Relaxed surfaces of Ca32WTi7N32 (P1)

Miller indices refer to the conventional cell with roughly a = 11.6 Å, b = 11.2 Å, c = 11.2 Å, alpha = 68.4°, beta = 83.7°, gamma = 117.7°. A slab's termination, or an adsorbate's site, needn't be the most stable one. Unless it was free, the lattice is the bulk crystal's, which may come from another functional.

A (1-10) slab (64 Ca, 64 N, 14 Ti and 2 W atoms, net moment 2.6 μB), relaxed in r2SCAN with the first 76 atoms held:
144
Lattice="11.278 0 0 5.4446 10.5168 0 0 0 33.7395" pbc="T T F"
Ca 11.443 8.881 11.812
Ca 3.103 3.545 11.885
Ca 8.892 1.05 12.309
Ca 5.88 6.139 12.339
N 10.06 3.196 12.8
Ca 11.712 5.171 12.839
Ca 8.863 10.506 12.832
N 7.046 8.471 12.879
N 6.683 0.909 12.984
N 3.582 6.236 13.019
Ca 6.094 3.168 13.447
Ca 14.437 8.515 13.421
Ca 12.019 1.913 13.515
N 7.674 5.048 13.622
Ca 9.082 7.109 13.617
N 16.078 10.329 13.614
N 2.068 3.793 14.117
N 10.515 9.031 14.052
Ti 9.221 4.099 14.349
W 6.262 9.369 14.357
Ti 3.28 5.206 14.625
Ti 11.715 10.45 14.584
N 1.971 0.231 14.92
N 10.426 5.52 14.859
N 4.839 4.257 15.331
Ca 3.487 2.221 15.357
Ca 11.788 7.444 15.429
N 13.233 9.468 15.357
Ca 6.448 6.039 15.518
Ca 9.304 0.783 15.583
N 5.752 8.333 15.817
N 8.89 3.081 15.962
N 5.434 0.855 16.133
Ca 12.075 4.166 16.131
Ca 9.252 9.378 16.137
N 13.732 6.091 16.184
Ca 6.583 3.046 16.631
Ca 14.833 8.229 16.65
Ca 9.398 5.776 17.089
Ca 1.128 0.557 17.224
N 2.293 2.643 17.575
Ca 3.958 4.59 17.614
N 10.711 7.931 17.624
Ca 12.322 9.86 17.647
N 10.085 0.399 17.806
N 7.049 5.643 17.817
Ca 6.711 7.973 18.148
Ca 9.616 2.718 18.213
Ca 4.259 1.277 18.305
N 11.187 4.489 18.448
Ca 12.584 6.526 18.355
N 8.278 9.75 18.384
N 5.642 3.129 18.893
N 13.998 8.429 18.893
Ti 12.747 3.526 19.135
Ti 9.845 8.806 19.139
Ti 6.803 4.588 19.415
Ti 15.209 9.856 19.401
N 2.669 4.957 19.645
N 11.013 10.256 19.679
N 5.476 8.873 20.103
Ca 6.979 1.591 20.25
N 8.368 3.649 20.15
Ca 4.072 6.855 20.19
Ca 1.602 0.137 20.353
Ca 9.94 5.455 20.361
N 12.506 2.463 20.734
Ca 4.309 3.538 20.837
N 9.578 7.802 20.759
N 8.933 0.231 20.945
Ca 12.715 8.801 20.92
N 5.928 5.421 20.951
Ca 10.15 2.421 21.391
Ca 7.254 7.603 21.464
Ca 13.043 5.107 21.888
Ca 10.031 10.196 21.918
Ca 5.509 1.998 7.578
Ca 13.881 7.256 7.593
Ca 11.209 0.146 8.062
Ca 8.254 5.412 8.119
N 15.104 8.986 8.336
N 6.713 3.699 8.404
Ca 8.595 2.374 8.606
Ca 5.659 7.615 8.635
Ca 2.572 3.972 8.7
Ca 10.928 9.224 8.663
N 7.016 0.442 8.839
N 3.611 1.898 8.843
N 4.104 5.705 8.859
N 11.989 7.188 8.858
N 9.905 4.418 9.313
N 6.985 9.659 9.345
Ti 5.662 4.729 9.62
Ti 14.052 10.001 9.574
Ti 2.796 0.545 9.922
Ti 11.159 5.818 9.915
N 9.879 0.929 9.959
N 6.917 6.174 10.035
Ca 5.73 1.516 10.591
Ca 11.229 2.79 10.562
Ca 14.057 6.754 10.645
Ca 8.318 8.011 10.592
N 12.626 4.75 10.653
N 9.699 10.028 10.676
Ca 5.596 9.959 11.225
N 5.421 3.83 11.332
Ca 8.574 4.698 11.315
N 13.871 9.121 11.282
N 1.917 1.338 11.523
N 10.241 6.627 11.472
N 14.177 7.275 22.324
N 5.778 2.076 22.355
Ca 15.896 9.246 22.444
Ca 7.582 4.035 22.455
N 10.69 4.834 22.456
N 7.723 10.123 22.504
Ca 1.895 1.923 23.067
N 3.491 3.874 23.15
N 11.835 9.205 23.131
Ca 7.826 0.632 23.183
Ca 4.842 5.963 23.173
Ca 10.422 7.142 23.215
N 9.16 2.518 23.743
W 4.936 2.869 23.844
N 6.262 7.734 23.757
Ti 13.291 8.141 23.866
Ti 10.423 3.952 24.137
Ti 7.495 9.208 24.178
N 6.153 4.173 24.444
N 14.564 9.526 24.414
N 12.009 3.012 24.91
N 4.261 1.578 25.016
N 12.378 6.853 24.973
N 9.072 8.268 24.952
Ca 13.438 4.845 25.148
Ca 10.693 9.918 25.125
Ca 10.393 1.054 25.164
Ca 7.48 6.367 25.216
N 9.33 5.008 25.323
N 6.457 10.257 25.39
Ca 7.89 3.256 25.709
Ca 4.883 8.537 25.694
Ca 2.192 1.476 26.155
Ca 10.511 6.69 26.248

A (1-10) slab (64 Ca, 64 N, 14 Ti and 2 W atoms, net moment 2 μB), relaxed in r2SCAN with the first 75 atoms held:
144
Lattice="11.278 0 0 5.4446 10.5168 0 0 0 33.7541" pbc="T T F"
Ca 6.583 3.046 11.832
Ca 14.833 8.229 11.851
Ca 9.398 5.776 12.29
Ca 1.128 0.557 12.424
N 2.293 2.643 12.776
Ca 3.958 4.59 12.815
N 10.711 7.931 12.824
Ca 12.322 9.86 12.848
N 10.085 0.399 13.006
N 7.049 5.643 13.018
Ca 6.711 7.973 13.348
Ca 9.616 2.718 13.413
Ca 4.259 1.277 13.505
N 11.187 4.489 13.649
Ca 12.584 6.526 13.556
N 8.278 9.75 13.585
N 5.642 3.129 14.094
N 13.998 8.429 14.093
Ti 12.747 3.526 14.336
Ti 9.845 8.806 14.34
Ti 6.803 4.588 14.616
Ti 15.209 9.856 14.601
N 2.669 4.957 14.845
N 11.013 10.256 14.88
N 5.476 8.873 15.303
N 8.368 3.649 15.351
Ca 4.072 6.855 15.39
Ca 6.979 1.591 15.451
Ca 1.602 0.137 15.554
Ca 9.94 5.455 15.562
N 12.506 2.463 15.934
Ca 4.309 3.538 16.038
N 9.578 7.802 15.96
N 8.933 0.231 16.146
Ca 12.715 8.801 16.121
N 5.928 5.421 16.152
Ca 10.15 2.421 16.592
Ca 7.254 7.603 16.665
Ca 13.043 5.107 17.089
Ca 10.031 10.196 17.119
Ca 7.57 4.046 17.611
N 14.212 7.254 17.579
Ca 15.864 9.229 17.618
N 5.753 2.012 17.658
N 10.834 4.966 17.764
N 7.733 10.293 17.799
Ca 1.865 2.056 18.201
Ca 10.246 7.225 18.227
Ca 4.893 5.97 18.295
Ca 7.788 0.649 18.397
N 3.507 3.869 18.394
N 11.825 9.105 18.402
N 9.222 2.572 18.832
N 6.219 7.85 18.896
W 4.969 2.909 19.137
Ti 13.372 8.157 19.129
Ti 10.422 3.991 19.364
Ti 7.431 9.264 19.405
N 14.577 9.578 19.639
N 6.122 4.289 19.7
N 11.94 3.009 20.137
Ca 7.638 6.278 20.137
N 8.991 8.314 20.111
Ca 10.495 0.984 20.209
Ca 10.599 10.097 20.298
Ca 13.455 4.841 20.363
N 4.458 1.873 20.596
N 13.041 7.138 20.742
Ca 7.958 2.918 20.917
N 9.586 4.912 20.913
Ca 4.948 8.223 20.911
N 6.606 10.148 20.964
Ca 2.261 1.769 21.43
Ca 10.735 7.103 21.411
Ca 13.549 9.834 21.869
Ca 9.025 1.451 7.512
Ca 6.056 6.635 7.54
Ca 8.97 10.113 7.975
Ca 11.731 4.889 8.082
N 7.246 8.45 8.336
N 10.236 3.115 8.389
Ca 12.169 1.906 8.55
Ca 6.073 3.335 8.639
Ca 9.152 7.059 8.614
Ca 14.389 8.625 8.627
N 7.201 1.324 8.823
N 7.571 5.151 8.829
N 4.213 6.623 8.842
N 16.039 10.343 8.858
N 2.09 3.856 9.307
N 10.471 9.113 9.299
Ti 9.155 4.17 9.592
W 6.278 9.459 9.579
Ti 3.36 5.244 9.886
Ti 11.771 10.5 9.877
N 2.045 0.331 9.98
N 10.394 5.634 9.982
Ca 9.203 0.962 10.626
Ca 3.465 2.231 10.554
N 4.829 4.176 10.607
Ca 6.237 6.123 10.595
Ca 11.805 7.459 10.574
N 13.219 9.437 10.621
N 5.986 8.532 11.177
N 8.913 3.304 11.281
Ca 12.051 4.148 11.308
Ca 9.258 9.426 11.323
N 5.413 0.793 11.42
N 13.754 6.044 11.447
Ca 5.216 4.619 22.135
N 6.429 6.768 22.236
N 9.305 1.484 22.275
Ca 8.096 8.67 22.435
N 11.225 9.569 22.437
Ca 11.043 3.429 22.463
N 2.853 4.24 22.459
N 6.96 3.336 23.076
Ca 8.372 5.35 23.145
Ca 13.856 6.635 23.083
N 15.307 8.602 23.114
Ca 11.261 0.058 23.19
Ca 5.539 1.32 23.241
N 9.75 7.189 23.736
N 1.358 1.918 23.78
Ti 8.421 2.308 23.846
Ti 5.515 7.535 23.814
Ti 10.994 8.632 24.136
Ti 2.638 3.359 24.164
N 9.671 3.707 24.425
N 6.763 8.927 24.432
N 4.743 6.059 24.78
N 7.536 0.991 24.932
N 4.209 2.384 24.936
N 12.572 7.672 24.883
Ca 14.056 9.443 25.043
Ca 2.622 0.46 25.136
Ca 11.021 5.752 25.128
Ca 5.815 4.052 25.17
N 12.865 4.394 25.385
N 9.945 9.643 25.372
Ca 8.403 7.932 25.635
Ca 11.314 2.705 25.658
Ca 14.136 6.099 26.092
Ca 5.673 0.815 26.242

A (011) slab (64 Ca, 64 N, 14 Ti and 2 W atoms, net moment 2.1 μB), relaxed in r2SCAN with the first 72 atoms held:
144
Lattice="11.6256 0 0 5.1945 10.8466 0 0 0 32.3217" pbc="T T F"
Ca 5.684 10.613 11.896
Ca 3.157 5.17 12.012
Ca 11.338 8.52 12.123
N 10.286 1.286 12.23
Ca 8.68 3.106 12.194
N 12.861 6.677 12.217
N 6.87 4.746 12.546
N 9.491 10.157 12.587
Ca 3.066 1.556 12.756
Ca 5.722 6.916 12.777
Ca 13.688 10.737 13.14
Ca 11.037 5.34 13.155
N 6.784 1.708 13.298
N 9.315 7.232 13.26
N 6.673 9.059 13.359
N 3.984 3.567 13.598
W 8.508 8.91 13.632
Ti 5.916 3.451 13.657
Ti 10.795 1.774 14.037
N 3.675 7.189 14.017
Ti 13.37 7.223 14.003
N 1.108 1.701 14.114
N 12.47 8.932 14.297
N 9.925 3.503 14.396
Ca 8.176 5.362 14.582
Ca 10.894 10.776 14.585
Ca 2.009 3.77 14.933
Ca 4.659 9.159 14.914
N 9.842 0.447 15.121
N 12.417 5.927 15.136
N 8.939 9.421 15.394
Ca 8.033 2.137 15.508
N 6.419 3.94 15.457
Ca 10.686 7.571 15.594
Ca 4.61 5.608 15.656
Ca 1.934 0.211 15.802
Ca 10.91 4.501 16.52
Ca 13.407 9.886 16.532
N 6.396 0.706 16.723
Ca 4.802 2.514 16.692
Ca 7.379 7.852 16.748
N 9.045 6.039 16.756
N 5.626 9.576 17.05
N 2.974 4.181 17.068
Ca 10.8 0.87 17.266
Ca 13.421 6.352 17.278
Ca 7.17 4.713 17.63
Ca 9.853 10.097 17.664
N 2.933 1.128 17.8
N 5.512 6.558 17.877
Ti 2.046 2.853 18.167
N 11.738 2.878 18.153
Ti 4.653 8.284 18.19
N 14.357 8.375 18.19
Ti 6.897 1.184 18.524
N 8.826 1.097 18.569
Ti 9.528 6.538 18.56
N 11.435 6.349 18.671
N 6.013 2.909 18.89
N 8.671 8.291 18.93
Ca 4.338 4.751 19.049
Ca 6.986 10.14 19.062
Ca 9.714 3.109 19.404
Ca 12.243 8.468 19.39
N 11.156 10.72 19.636
N 8.515 5.255 19.652
Ca 4.167 1.53 20.008
N 2.555 3.351 19.967
Ca 6.744 6.972 20.029
N 5.144 8.826 19.985
Ca 14.783 10.248 20.085
Ca 12.315 4.876 20.224
Ca 8.431 2.141 7.612
Ca 12.37 3.661 7.724
Ca 7.157 5.925 7.717
Ca 15.023 8.955 7.69
N 5.109 7.194 7.827
Ca 4.848 0.986 7.939
N 2.524 1.857 7.887
N 13.473 10.785 8.128
N 10.672 5.48 8.171
Ca 9.93 7.692 8.19
Ca 0.765 0.548 8.596
Ca 3.425 5.893 8.699
N 10.637 2.437 8.808
N 13.386 7.838 8.954
N 7.866 4.139 9.066
Ti 9.787 4.206 9.22
Ti 12.474 9.562 9.178
N 10.507 9.742 9.159
N 7.704 7.672 9.393
Ti 5.696 7.823 9.468
Ti 2.911 2.443 9.619
N 4.826 9.568 9.781
N 4.776 2.228 9.904
N 2.065 4.212 9.863
Ca 9.578 0.516 10.04
Ca 12.15 6.017 10
Ca 8.442 9.828 10.261
Ca 5.903 4.183 10.36
N 4.746 6.506 10.646
N 1.906 1.11 10.685
Ca 11.834 2.825 11.022
Ca 14.555 8.185 11.007
N 12.968 10.029 11.006
N 10.253 4.669 11.052
Ca 8.362 6.134 11.095
Ca 5.918 0.719 11.188
Ca 6.898 3.936 20.924
Ca 9.604 9.293 21.021
Ca 1.029 1.836 21.139
N 5.057 5.49 21.149
N 7.741 10.836 21.147
Ca 15.076 7.293 21.154
N 13.265 8.961 21.548
N 10.869 3.474 21.594
Ca 6.896 0.398 21.815
Ca 9.531 5.718 21.863
Ca 3.321 4.098 22.142
Ca 5.834 9.477 22.197
N 10.648 0.486 22.311
N 8.059 2.422 22.355
N 13.194 5.866 22.401
W 9.907 2.211 22.649
Ti 12.318 7.631 22.71
N 10.325 7.827 22.783
Ti 3.046 0.435 22.948
Ti 5.568 5.978 22.947
N 7.503 5.858 22.986
N 4.96 0.503 23.135
N 2.176 2.204 23.342
N 4.564 7.647 23.252
Ca 14.579 9.524 23.508
Ca 12.141 4.121 23.693
N 4.943 4.5 23.98
Ca 8.13 7.85 24.019
N 7.295 10.046 24.013
Ca 7.387 3.808 24.182
N 10.387 2.664 24.345
N 12.919 8.239 24.352
Ca 10.911 9.562 24.485
Ca 0.609 0.983 24.62
Ca 14.579 6.499 24.552
Ca 4.204 2.484 24.729

A (1-11) slab (64 Ca, 64 N, 14 Ti and 2 W atoms, net moment 0.2 μB), relaxed in r2SCAN with the first 53 atoms held:
144
Lattice="11.8426 0 0 1.1458 15.2272 0 0 0 27.7812" pbc="T T F"
Ti 5.048 2.144 11.701
N 10.276 3.602 11.656
Ca 7.981 4.201 11.838
Ca 3.724 5.241 11.953
Ca 10.596 6.152 11.971
N 4.403 7.73 12.019
N 9.083 0.529 12.109
N 8.33 12.891 12.19
N 1.27 5.679 12.277
Ca 6.877 7.407 12.398
Ca 1.884 8.138 12.355
Ca 9.473 9.27 12.474
W 12.345 11.319 12.638
N 7.151 9.861 12.712
N 2.257 10.661 12.831
Ca 4.721 10.051 12.899
Ca 3.185 12.995 12.911
N 5.465 12.373 13.182
N 12.525 13.138 13.155
Ti 7.277 11.721 13.309
Ca 10.16 13.745 13.398
Ca 11.678 0.377 13.472
Ca 5.938 14.797 13.5
N 5.457 2.065 13.624
N 2.278 0.029 13.821
N 9.398 7.267 13.81
N 11.19 10.383 13.758
Ca 7.963 1.727 13.925
Ca 2.965 2.533 13.971
Ca 10.56 3.604 14.119
Ti 1.649 5.636 14.191
N 8.233 4.176 14.311
N 3.474 5.008 14.378
Ca 4.238 7.326 14.485
Ca 5.767 4.337 14.569
N 6.519 6.663 14.706
N 1.768 7.53 14.753
Ti 8.348 6.055 14.885
Ca 11.311 8.125 14.93
Ca 7.041 9.152 15.076
N 10.537 1.427 15.19
Ca 2.159 9.91 15.186
N 7.683 11.626 15.237
N 0.635 4.442 15.31
N 4.548 9.63 15.412
Ca 10.087 11.337 15.604
Ca 5.212 12.116 15.566
Ca 12.777 13.165 15.709
Ti 3.84 15.184 15.756
N 10.453 13.698 15.851
N 5.656 14.539 15.89
Ca 5.303 1.588 16.135
Ca 7.991 13.927 16.129
Ca 2.827 9.359 7.803
Ca 12.199 12.156 7.843
Ca 5.153 11.396 7.897
N 2.842 11.75 8.016
Ti 8.214 13.287 8.026
Ca 10.691 15.048 8.091
N 9.952 12.801 8.355
N 8.223 15.15 8.396
N 12.853 14.214 8.542
N 2.56 0.188 8.632
Ca 0.512 1.437 8.719
Ti 2.842 13.725 8.741
Ca 4.78 0.312 8.754
Ca 7.549 2.221 8.822
N 9.788 1.917 9.14
N 7.006 12.244 9.068
Ca 3.254 3.581 9.225
N 1.009 3.817 9.183
Ca 10.574 4.235 9.175
N 4.792 9.381 9.157
Ca 6.127 5.434 9.401
N 3.884 5.997 9.608
Ca 1.361 6.137 9.598
Ti 9.082 7.354 9.587
Ca 11.585 9.055 9.622
N 10.831 6.768 9.729
N 2.082 8.491 9.94
Ti 3.953 7.867 10.135
N 9.168 9.169 10.097
Ca 6.894 9.862 10.134
Ca 2.634 10.97 10.289
Ca 9.441 11.657 10.293
N 6.165 3.258 10.453
N 7.953 6.285 10.644
N 3.114 13.298 10.635
N 11.877 11.242 10.826
Ca 12.489 13.985 10.797
Ca 5.767 13.11 10.896
Ca 8.419 14.906 10.903
N 4.945 0.262 11.142
Ca 2.445 0.49 11.134
Ti 10.168 1.762 11.052
N 0.109 1.099 11.224
Ca 0.893 3.428 11.441
N 3.279 2.815 11.561
N 7.65 1.012 16.214
N 2.86 1.844 16.312
Ti 9.436 0.351 16.383
Ca 0.508 2.313 16.467
Ca 8.277 3.463 16.574
Ca 3.028 4.267 16.608
N 8.757 5.934 16.763
N 1.038 11.081 16.846
N 5.828 3.975 16.875
Ca 11.193 5.656 17.023
N 2.717 14.164 17.029
Ca 6.198 6.47 17.097
Ca 2.023 7.52 17.292
N 11.516 8.041 17.303
Ti 4.969 9.47 17.323
N 6.806 8.909 17.436
Ca 9.095 8.24 17.594
Ca 7.533 11.197 17.792
N 9.871 10.668 17.938
N 4.995 11.371 17.889
Ti 11.688 9.922 17.956
N 4.18 7.929 18.21
Ca 2.725 11.846 18.227
N 9.827 0.321 18.31
Ca 10.187 13.131 18.324
Ca 5.581 13.666 18.321
N 1.947 5.341 18.421
N 7.891 13.582 18.384
Ca 7.291 0.702 18.731
Ca 2.983 1.724 18.718
W 6.119 3.69 18.713
Ca 1.385 15.204 18.682
N 0.709 2.336 18.894
N 7.91 3.198 18.882
N 5.181 2.124 19.077
N 10.911 4.829 19.274
Ca 10.14 2.484 19.351
Ti 0.8 4.193 19.38
N 6.002 5.468 19.446
Ca 8.644 5.513 19.426
Ca 3.765 6.163 19.63
Ca 6.583 8.03 19.665
Ca 11.399 7.356 19.779
N 11.928 9.609 19.753
N 8.901 7.861 19.872
Ca 9.789 9.976 20.279

A (111) slab (64 Ca, 64 N, 14 Ti and 2 W atoms, net moment 0.4 μB), relaxed in r2SCAN with the first 53 atoms held:
144
Lattice="12.6099 0 0 -0.4447 15.2638 0 0 0 26.6904" pbc="T T F"
N 1.911 10.424 11.191
Ca 0.897 12.685 11.307
W 9.147 12.117 11.483
N 8.576 13.93 11.514
Ca 8.63 1.136 11.619
Ca 10.926 14.812 11.584
Ca 6.016 13.9 11.702
N 4.893 11.799 11.847
N 10.893 1.955 11.9
N 0.678 15.055 11.878
Ca 5.503 3.058 11.991
N 6.661 5.195 12.068
Ca 3.399 0.627 12.235
Ca 0.672 2.301 12.204
N 3.012 3.085 12.316
Ti 2.361 4.93 12.288
Ca 10.597 4.312 12.486
N 0.426 4.81 12.654
N 9.642 6.563 12.681
Ca 12.075 7.1 12.767
Ti 7.72 6.493 13.016
N 7.104 8.373 12.979
Ca 9.481 9.058 13.107
Ca 4.622 8.254 13.16
Ca 6.596 10.762 13.18
N 3.42 6.207 13.277
N 8.927 11.587 13.277
N 11.89 9.464 13.413
N 4.755 14.869 13.453
Ca 3.573 12.793 13.589
Ca 1.555 10.265 13.706
Ti 0.468 14.579 13.743
Ca 11.41 11.92 13.769
N 1.096 12.715 13.783
Ca 8.759 13.98 14.026
N 11.148 14.484 14.038
N 8.227 0.961 14.073
Ca 10.661 1.492 14.266
Ti 6.285 0.863 14.447
N 5.657 2.715 14.424
Ca 5.267 5.144 14.377
Ca 7.991 3.504 14.565
N 1.926 0.634 14.724
Ca 3.205 2.675 14.681
N 10.376 3.849 14.862
N 7.503 5.997 14.878
Ca 2.142 7.159 15.008
N 3.373 9.207 14.956
Ca 0.005 4.69 15.064
Ca 9.914 6.319 15.168
N 12.294 7.063 15.245
Ti 11.708 8.94 15.265
Ca 7.313 8.361 15.463
Ca 5.752 4.116 7.267
N 5.914 1.932 7.727
Ca 10.39 5.016 7.71
N 7.929 4.799 7.848
Ca 2.138 6.11 7.976
N 12.319 6.272 7.985
Ti 7.27 6.569 8.005
Ca 8.139 2.278 8.223
N 5.404 6.423 8.296
Ca 4.281 8.676 8.381
N 1.909 8.268 8.484
Ca 9.41 9.692 8.497
N 11.739 9.897 8.612
Ca 1.702 10.725 8.59
Ca 11.589 12.277 8.642
Ti -0.018 8.041 8.652
N 4.044 11.046 8.986
N 1.062 13.101 9.03
Ca 3.486 13.616 8.98
N 8.325 7.705 9.095
Ca 8.239 14.432 9.056
Ti 5.663 0.97 9.298
N 9.907 1.077 9.26
Ca 6.146 11.926 9.331
N 5.898 14.28 9.351
Ca 1.369 0.216 9.493
N 0.414 2.474 9.835
N 3.775 0.751 9.879
Ca 2.791 2.963 9.865
Ti 11.068 2.405 10.037
N 10.373 4.29 9.986
Ca 0.139 5.035 10.069
Ca 7.929 4.362 10.271
N 2.554 5.367 10.346
Ca 10.094 6.753 10.298
N 6.887 2.104 10.416
N 8.193 10.944 10.357
N 12.337 7.629 10.547
Ca 4.826 6.18 10.621
Ca 6.921 8.765 10.643
Ca 2.138 7.9 10.813
N 4.496 8.668 10.808
Ti 3.827 10.537 10.817
Ca 12.126 9.908 11.005
N 11.002 12.189 11.197
N 6.303 10.655 15.522
N 9.772 8.844 15.556
Ca 8.725 11.102 15.769
Ti 4.402 10.527 15.943
N 3.716 12.381 15.936
Ca 6.073 13.174 15.951
Ca 3.379 14.88 16.07
Ca 1.269 12.407 16.161
N 8.495 13.402 16.191
N 1.911 3.822 16.255
N 0.114 10.266 16.302
N 6.107 0.42 16.38
Ca 10.723 14.316 16.427
Ca 0.699 1.54 16.519
Ca 8.518 0.745 16.674
N 10.885 1.476 16.748
Ti 10.22 3.373 16.721
Ca 5.921 2.767 16.883
N 8.258 3.324 16.928
N 4.811 4.974 16.913
Ca 7.272 5.578 17.249
Ca 2.02 9.202 17.291
W 2.979 4.866 17.425
N 2.349 6.692 17.422
N 11.446 4.603 17.565
Ca -0.107 6.616 17.596
N 7.088 7.934 17.741
N -0.198 13.447 17.749
Ca 4.75 7.619 17.778
N 4.172 10.019 17.783
Ca 9.242 8.764 18.024
N 9.05 11.148 18.132
Ca 11.428 11.324 18.14
Ti 8.235 13.005 18.094
Ca 6.538 10.37 18.205
N 6.308 12.803 18.275
Ca 3.935 12.409 18.358
N 2.73 14.618 18.36
N 8.522 14.777 18.749
Ca 0.434 3.536 18.835
Ti 0.912 14.558 18.779
Ca 6.128 14.985 18.84
N 0.79 1.125 18.925
Ca 10.892 0.709 19.019
N 2.719 3.988 19.02
Ca 3.062 1.674 19.344
